Relaxed structures: R-3m GeSb2Te4(0001) on Pnma SrV2O6(100)

6 cells of GeSb2Te4(0001) on 2 of SrV2O6(100), with [10-10] along [010]; the film is strained by −1.2% and −1.9% in the plane and +1.7% along its normal. The learned potential PET-MAD placed the film on the substrate, for up to three pairs of terminations. DFT then relaxed up to 6 Å on each side of the interface, with the rest of the substrate held and the rest of the film rigid, and the same atoms of each slab alone.

The strained slab of R-3m GeSb2Te4(0001) alone (12 Ge, 24 Sb and 48 Te atoms), relaxed in r2SCAN+rVV10:
84
Lattice="7.2916 0 0 0 12.5364 0 0 0 38.4" pbc="T T F"
Te 6.395 0.921 6.758
Te 2.749 3.01 6.757
Te 6.395 5.1 6.758
Te 2.749 7.19 6.758
Te 6.395 9.279 6.758
Te 2.749 11.368 6.757
Sb 3.957 0.921 8.479
Sb 0.311 3.011 8.479
Sb 3.957 5.101 8.479
Sb 0.311 7.19 8.48
Sb 3.957 9.28 8.479
Sb 0.312 11.369 8.48
Te 1.537 0.921 10.512
Te 5.183 3.011 10.512
Te 1.537 5.1 10.512
Te 5.183 7.189 10.513
Te 1.537 9.279 10.513
Te 5.183 11.368 10.513
Ge 6.398 0.922 12.213
Ge 2.752 3.011 12.213
Ge 6.398 5.101 12.213
Ge 2.752 7.19 12.213
Ge 6.398 9.279 12.213
Ge 2.752 11.369 12.213
Te 3.973 0.92 13.928
Te 0.327 3.01 13.928
Te 3.973 5.099 13.928
Te 0.327 7.189 13.928
Te 3.973 9.278 13.928
Te 0.327 11.367 13.928
Sb 1.541 0.921 15.967
Sb 5.187 3.01 15.967
Sb 1.541 5.1 15.967
Sb 5.187 7.189 15.967
Sb 1.541 9.279 15.967
Sb 5.187 11.368 15.967
Te 6.407 0.92 17.695
Te 2.762 3.01 17.695
Te 6.407 5.099 17.695
Te 2.762 7.188 17.695
Te 6.407 9.278 17.695
Te 2.762 11.367 17.695
Te 3.96 0.921 20.711
Te 0.314 3.011 20.711
Te 3.96 5.1 20.711
Te 0.314 7.189 20.711
Te 3.96 9.279 20.711
Te 0.314 11.368 20.711
Sb 1.533 0.924 22.439
Sb 5.178 3.014 22.439
Sb 1.533 5.103 22.439
Sb 5.178 7.193 22.439
Sb 1.533 9.282 22.439
Sb 5.178 11.371 22.439
Te 6.395 0.921 24.479
Te 2.749 3.01 24.479
Te 6.395 5.099 24.479
Te 2.749 7.189 24.479
Te 6.395 9.278 24.479
Te 2.749 11.368 24.479
Ge 3.967 0.922 26.194
Ge 0.322 3.011 26.194
Ge 3.967 5.101 26.194
Ge 0.322 7.19 26.194
Ge 3.967 9.279 26.194
Ge 0.322 11.369 26.194
Te 1.545 0.922 27.874
Te 5.191 3.012 27.874
Te 1.545 5.101 27.874
Te 5.191 7.19 27.874
Te 1.545 9.28 27.874
Te 5.191 11.369 27.874
Sb 6.414 0.924 29.914
Sb 2.768 3.013 29.914
Sb 6.414 5.103 29.914
Sb 2.768 7.192 29.914
Sb 6.414 9.282 29.914
Sb 2.768 11.371 29.914
Te 3.987 0.919 31.64
Te 0.341 3.009 31.64
Te 3.987 5.098 31.64
Te 0.341 7.188 31.64
Te 3.987 9.277 31.64
Te 0.341 11.366 31.64
